Relaxed structures from a DFT study of the reaction Zn-O + H2O → Zn-OH + H-O of one molecule with one Zn-O bond in amorphous Zn2SiO4

They can include metastable forms, forms that only their symmetry keeps from distorting, and reference structures, such as a clean host or a free molecule. Many lattices were held, and may come from another functional. Learned potentials proposed many of the starting structures, and made any amorphous part.

A cell of the film after the reaction (2 H, 65 O, 16 Si and 32 Zn atoms), relaxed in r2SCAN+rVV10:
115
Lattice="11.0656 0.1353 -0.1049 0.1391 10.9908 -0.0523 -0.1065 -0.0518 11.2857" pbc="T T T"
Si 0.738 6.047 0.085
O 10.004 10.24 0.128
O 4.223 8.298 0.33
O 10.686 7.282 0.414
O 7.446 9.793 0.44
O 2.208 6.651 0.457
O 7.453 6.781 0.58
O 6.347 2.224 0.747
O 8.72 3.518 0.691
Zn 0.734 9.969 0.735
O 0.469 4.582 0.751
Zn 6.214 8.294 0.954
Si 8.836 10.204 1.262
O 3.36 1.588 1.376
Zn 2.003 3.069 1.395
Zn 7.752 5.119 1.681
Zn 3.205 8.477 2.031
O 8.485 0.614 2.098
O 3.066 4.538 2.449
Zn 10.921 7.894 2.355
O 9.323 9.07 2.39
O 1.345 9.212 2.358
O 4.408 10.345 2.537
Zn 6.849 1.691 2.563
Zn 10.793 4.633 2.563
O 6.2 4.885 2.736
Si 3.77 0.928 2.807
O 5.536 8.167 2.798
O 0.83 6.146 2.902
O 0.873 2.977 2.971
O 9.185 5.528 2.981
Zn 4.72 3.828 3.258
Si 2.343 5.704 3.347
O 5.011 1.806 3.4
O 3.191 7.103 3.397
Si 5.371 9.54 3.642
Zn 5.968 6.477 3.724
O 6.765 10.319 3.777
Zn 1.187 10.451 3.843
O 2.583 0.755 3.862
Zn 9.08 0.874 3.929
Zn 8.307 9.101 4.138
O 10.936 1.115 4.157
O 7.709 7.321 4.176
O 7.644 2.216 4.266
Si 8.832 6.202 4.432
Si 0.562 2.437 4.474
O 10.612 3.766 4.885
O 2.167 5.164 4.875
O 10.174 6.961 5.056
O 4.647 9.36 5.107
H 6.775 10.826 5.08
Zn 3.564 7.652 5.25
O 4.843 3.748 5.307
O 9.169 10.394 5.295
Zn 8.789 3.307 5.423
O 8.262 5.139 5.513
O 5.054 6.422 5.473
Zn 6.122 2.27 5.582
Zn 0.375 5.428 5.57
O 1.664 2.324 5.688
O 1.607 10.058 5.699
Zn 2.634 0.656 5.915
O 6.686 0.201 6.112
Si 4.976 5.045 6.316
Zn 2.467 3.842 6.369
Si 8.33 0.269 6.545
O 2.074 7.542 6.471
O 9.026 1.762 6.606
Zn 9.966 7.846 6.866
O 8.022 8.067 6.933
Si 1.705 9.066 6.985
Zn 5.051 10.048 7.048
O 4.074 0.944 7.216
O 6.216 4.873 7.319
O 3.671 4.956 7.321
Zn 7.797 5.931 7.314
O 0.923 4.902 7.429
O 6.535 2.304 7.526
H 6.301 1.406 7.789
O 0.261 8.875 7.772
O 3.01 9.62 7.793
O 9.675 6.103 7.909
Zn 2.437 6.313 8.002
O 8.574 10.773 8.013
Si 7.42 8.332 8.42
Si 10.809 5.107 8.474
O 6.263 9.498 8.528
Zn 9.233 1.987 8.556
Zn 5.686 3.613 8.677
Si 3.679 1.252 8.784
O 2.06 1.378 8.874
O 6.878 6.907 8.943
Zn 10.154 9.982 8.984
O 10.173 3.726 9.056
O 10.672 0.79 9.208
O 3.023 7.451 9.431
O 4.264 2.615 9.464
O 8.677 8.705 9.465
Zn 3.298 9.461 9.745
O 0.586 5.754 9.762
Zn 7.397 10.689 9.813
O 4.264 0.145 9.863
Si 1.021 0.901 10.036
O 7.931 1.566 10.092
O 6.871 4.006 10.155
Zn 6.284 5.849 10.415
O 1.709 10.439 10.568
O 4.462 5.632 10.851
Si 3.491 6.872 10.875
Zn 10.332 3.3 11.004
Zn 8.818 7.61 11.019
Si 7.42 2.783 11.063
Zn 4.56 1.671 11.229
O 0.824 1.985 11.24

A cell of the film after the gas was taken out (64 O, 16 Si and 32 Zn atoms), relaxed in r2SCAN+rVV10:
112
Lattice="11.0656 0.1353 -0.1049 0.1391 10.9908 -0.0523 -0.1065 -0.0518 11.2857" pbc="T T T"
O 0.892 1.992 0.009
Si 0.766 6.052 0.093
O 10.113 10.04 0.137
O 2.322 6.482 0.352
O 4.415 8.005 0.416
O 10.821 7.351 0.509
O 8.671 3.471 0.617
O 7.634 6.691 0.56
O 6.338 2.121 0.701
O 7.699 9.437 0.721
Zn 0.858 9.7 0.661
O 0.465 4.589 0.757
Zn 6.359 8.105 1.122
O 3.344 1.559 1.353
Zn 1.981 3.02 1.434
Si 9.031 10.124 1.362
Zn 7.807 5.026 1.676
O 8.639 0.629 1.972
Zn 3.389 8.318 2.095
O 1.56 9.121 2.32
Zn 6.865 1.361 2.467
O 3.092 4.481 2.471
Zn 11.077 7.902 2.493
O 4.426 10.353 2.525
Zn 10.847 4.67 2.576
O 9.665 9.246 2.647
O 6.186 5.019 2.66
Si 3.749 0.913 2.793
O 5.528 8.177 2.89
O 0.888 3.008 3.032
O 9.214 5.503 2.974
O 0.934 6.121 2.962
Zn 4.811 3.842 3.147
O 5.021 1.808 3.324
Si 2.418 5.623 3.436
O 3.325 6.978 3.521
Si 5.457 9.625 3.621
O 6.822 10.444 3.593
Zn 1.189 10.457 3.689
Zn 9.102 0.96 3.844
Zn 6.037 6.496 3.835
O 2.59 0.765 3.873
O 7.804 7.44 4.037
O 10.954 1.106 4.132
O 7.665 2.299 4.069
Zn 8.317 9.249 4.226
Si 8.847 6.264 4.376
Si 0.547 2.427 4.518
O 10.58 3.74 4.941
O 2.192 5.059 4.948
O 10.215 6.912 5.042
O 4.771 9.416 5.112
Zn 5.997 2.085 5.162
O 4.867 3.684 5.24
Zn 8.674 3.41 5.308
Zn 3.744 7.668 5.324
O 9.025 10.663 5.301
O 8.125 5.243 5.416
O 1.493 9.931 5.529
Zn 0.379 5.359 5.596
O 5.186 6.339 5.621
O 1.615 2.262 5.759
Zn 2.497 0.522 5.972
Si 5.069 4.882 6.333
O 6.565 0.685 6.352
Zn 2.48 3.759 6.432
Si 8.188 0.53 6.536
O 2.18 7.543 6.466
O 8.821 2.043 6.699
O 7.997 8.068 6.825
Zn 5.343 10.338 6.8
Zn 9.899 7.737 6.856
Si 1.596 9.035 6.88
O 4.004 1.006 7.162
Zn 7.71 5.798 7.304
O 6.259 4.487 7.361
O 3.751 4.862 7.38
O 0.984 4.922 7.487
O 0.171 8.787 7.67
O 2.73 9.815 7.716
O 9.625 5.954 7.805
O 8.603 10.857 7.928
Zn 2.479 6.322 7.96
Si 7.419 8.316 8.322
O 6.278 9.521 8.386
Si 10.812 5.1 8.484
Zn 9.374 2.018 8.568
Si 3.684 1.24 8.742
O 6.762 6.893 8.759
Zn 10.094 9.953 8.898
O 2.083 1.435 8.968
Zn 5.117 4.199 9.013
O 10.267 3.704 9.106
O 10.702 0.725 9.221
Zn 6.983 0.046 9.314
O 8.685 8.612 9.349
O 3.058 7.517 9.399
O 4.365 2.529 9.455
Zn 3.242 9.484 9.539
O 4.31 0.085 9.762
O 0.471 5.845 9.77
O 7.847 1.628 9.939
Si 1.035 0.87 10.086
O 6.753 4.026 10.16
O 4.534 5.57 10.417
Zn 6.515 5.937 10.404
O 1.785 10.425 10.578
Si 3.576 6.807 10.776
Si 7.341 2.782 10.995
Zn 10.321 3.282 11.059
Zn 8.917 7.853 11.111
Zn 4.547 1.556 11.213

A cell of the film with the gas or its products, at a minimum along the reaction's path (2 H, 65 O, 16 Si and 32 Zn atoms), relaxed in r2SCAN+rVV10:
115
Lattice="10.7586 0.0829 0.1027 0.0851 10.853 0.1202 0.1073 0.1251 11.2043" pbc="T T T"
O 0.236 7.771 0.187
O 8.865 3.165 0.502
H 7.795 4.219 0.458
O 6.861 4.614 0.538
O 5.295 7.735 0.512
Zn 0.67 4.348 0.617
Zn 3.374 7.227 0.667
Zn 5.371 1.143 0.917
Zn 2.42 1.949 0.852
Zn 6.914 6.695 0.932
O 7.347 0.601 1.151
O 4.316 4.958 1.188
Si 8.347 10.079 1.21
O 1.957 5.955 1.395
O 1.891 0.192 1.519
Si 3.061 9.864 1.5
O 4.568 10.374 1.839
O 7.555 8.841 1.918
Si 9.189 3.284 2.091
O 2.175 3.461 2.074
Zn 0.838 7.478 2.059
Si 3.023 4.896 2.159
Zn 5.632 8.822 2.169
O 10.213 4.536 2.293
O 9.572 10.262 2.257
O 5.16 2.437 2.408
Zn 6.072 4.179 2.363
O 2.616 8.537 2.395
Zn 0.317 0.249 2.548
O 6.658 5.993 2.733
O 10.068 2.027 2.769
O 7.804 3.141 2.949
Zn 8.004 1.156 3.051
Zn 0.691 3.255 3.36
O 3.308 5.304 3.667
O 10.601 8.07 3.702
Zn 8.773 8.841 3.654
O 5.202 7.905 3.841
O 3.535 1.092 3.937
Si 4.984 1.777 3.866
O 6.218 0.657 4.074
Si 6.376 6.798 4.113
Zn 3.299 7.935 4.193
O 1.119 0.362 4.347
O 7.749 7.543 4.606
O 8.533 10.633 4.822
Si 2.619 0.238 4.996
O 5.203 2.817 5.073
O 0.67 3.829 5.128
O 1.83 7.089 5.104
Si 0.339 7.73 5.145
Zn 2.165 5.144 5.243
O 6.112 5.737 5.294
O 3.284 9.589 5.277
Si 7.028 0.173 5.471
Zn 10.277 0.195 5.538
O 8.75 4.099 5.691
Zn 6.939 3.386 5.809
Zn 8.345 6.078 5.817
O 10.193 6.713 6.008
O 0.171 9.128 5.983
Si 10.192 3.532 6.246
O 2.816 0.955 6.437
O 10.075 1.907 6.41
O 6.243 9.992 6.449
O 7.275 1.438 6.479
Zn 3.937 2.589 6.596
O 3.229 4.355 6.626
Zn 4.758 5.562 6.648
Zn 4.475 9.137 6.768
O 3.953 7.291 7.248
O 6.016 4.178 7.385
O 10.561 4.226 7.686
Zn 8.824 1.451 7.846
O 8.066 5.972 7.774
Zn 10.627 6.166 7.796
Zn 5.823 0.371 8.01
Zn 10.81 9.099 8.017
O 1.761 6.014 8.227
O 9.262 10.232 8.244
O 4.631 1.891 8.34
Zn 2.208 4.126 8.309
Zn 2.798 0.431 8.394
Si 7.042 4.841 8.425
Si 2.784 7.249 8.416
O 1.887 8.621 8.507
O 1.738 2.294 8.56
O 4.403 10.001 8.573
O 7.948 3.671 9.073
O 10.021 7.582 9.054
Zn 7.694 7.247 9.211
O 7.326 0.698 9.277
O 7.008 8.995 9.34
O 6.224 5.825 9.445
O 9.886 1.983 9.45
Si 8.184 10.103 9.453
O 1.147 0.15 9.635
Zn 9.768 4.011 9.557
Si 0.716 1.722 9.679
O 3.683 3.935 9.734
Si 4.519 2.548 9.832
O 3.6 7.074 9.837
Zn 4.928 8.838 10.03
Zn 4.626 5.455 10.421
Zn 1.391 9.225 10.378
Zn 7.867 2.157 10.529
O 10.676 5.48 10.474
Si 10.113 7.02 10.6
O 5.928 2.743 10.657
O 3.837 1.435 10.829
O 8.951 9.968 10.892
O 0.946 2.599 11.055
O 8.57 6.986 11.051
H 6.437 4.071 11.187
O 3.141 9.323 11.214

A cell of the film after the reaction (2 H, 65 O, 16 Si and 32 Zn atoms), relaxed in r2SCAN+rVV10:
115
Lattice="10.7586 0.0829 0.1027 0.0851 10.853 0.1202 0.1073 0.1251 11.2043" pbc="T T T"
O 0.257 7.771 0.14
O 6.63 4.97 0.308
O 8.862 3.115 0.387
O 5.285 7.699 0.506
Zn 0.686 4.352 0.571
Zn 3.336 7.156 0.611
Zn 5.325 0.924 0.873
Zn 2.414 1.933 0.895
Zn 7.018 6.809 0.902
O 7.331 0.516 1.247
Si 8.376 10.039 1.246
O 4.252 4.915 1.256
O 1.912 5.912 1.387
O 1.851 0.162 1.533
Si 2.993 9.805 1.519
Zn 5.913 3.775 1.591
Si 9.089 3.326 1.947
O 7.579 8.755 1.896
O 4.507 10.293 1.872
Zn 0.807 7.472 2.021
O 2.125 3.431 2.138
Zn 5.634 8.793 2.126
O 10.154 4.535 2.209
Si 2.958 4.879 2.216
O 5.053 2.253 2.342
O 9.623 10.169 2.269
O 2.563 8.486 2.415
Zn 0.268 0.319 2.557
O 7.644 3.331 2.735
O 9.855 2.044 2.774
O 6.864 5.991 2.782
H 7.344 5.141 2.933
Zn 7.926 1.259 3.032
Zn 0.552 3.316 3.33
O 3.215 5.356 3.703
O 5.204 7.806 3.744
O 10.593 7.981 3.698
Zn 8.804 8.838 3.692
Si 4.951 1.732 3.854
O 3.525 1.023 3.968
O 6.243 0.67 4.065
Si 6.397 6.807 4.174
Zn 3.293 7.859 4.177
O 1.102 0.341 4.352
O 7.738 7.579 4.677
O 8.525 10.586 4.829
Si 2.597 0.187 5.018
O 5.171 2.789 5.043
O 0.658 3.814 5.114
Si 0.354 7.685 5.138
O 1.85 7.079 5.174
Zn 2.151 5.119 5.314
O 6.102 5.707 5.284
O 3.263 9.533 5.27
Si 7.029 0.15 5.467
Zn 10.253 0.15 5.514
O 8.739 4.046 5.568
Zn 6.92 3.342 5.757
Zn 8.409 6.031 5.759
O 10.229 6.641 5.976
O 0.138 9.087 5.957
Si 10.167 3.502 6.209
O 10.07 1.877 6.354
O 6.211 9.984 6.427
O 2.818 0.895 6.467
O 7.292 1.412 6.472
Zn 3.932 2.544 6.605
O 3.263 4.324 6.657
Zn 4.776 5.548 6.692
Zn 4.435 9.132 6.785
O 3.952 7.274 7.24
O 6.082 4.134 7.333
O 10.461 4.189 7.655
O 8.161 5.968 7.688
Zn 8.882 1.392 7.814
Zn 10.65 6.106 7.774
Zn 5.852 0.332 8.022
Zn 10.864 9.094 7.987
O 1.778 5.987 8.229
Si 7.044 4.935 8.331
O 9.31 10.225 8.264
O 4.68 1.879 8.369
Zn 2.355 4.158 8.414
Si 2.805 7.221 8.427
Zn 2.851 0.442 8.457
O 1.922 8.604 8.508
O 1.797 2.351 8.582
O 4.43 9.977 8.598
O 10.075 7.576 8.98
O 6.143 6.055 9.105
Zn 7.759 7.316 9.072
O 7.85 3.882 9.246
O 7.379 0.736 9.257
O 7.044 9.043 9.332
O 9.917 2.023 9.374
Si 8.228 10.136 9.475
O 1.148 0.176 9.589
Zn 9.74 4.01 9.568
Si 0.736 1.757 9.653
O 3.841 3.965 9.785
O 3.626 7.021 9.838
Si 4.534 2.503 9.879
Zn 4.943 8.754 10.004
O 10.695 5.485 10.431
Zn 1.388 9.256 10.351
Zn 7.784 2.24 10.483
Zn 4.915 5.447 10.48
Si 10.152 7.029 10.53
O 3.725 1.39 10.778
O 5.888 2.566 10.819
H 7.401 4.725 10.904
O 8.602 7.04 10.931
O 8.978 10.003 10.917
O 0.949 2.595 11.061
O 3.107 9.276 11.231
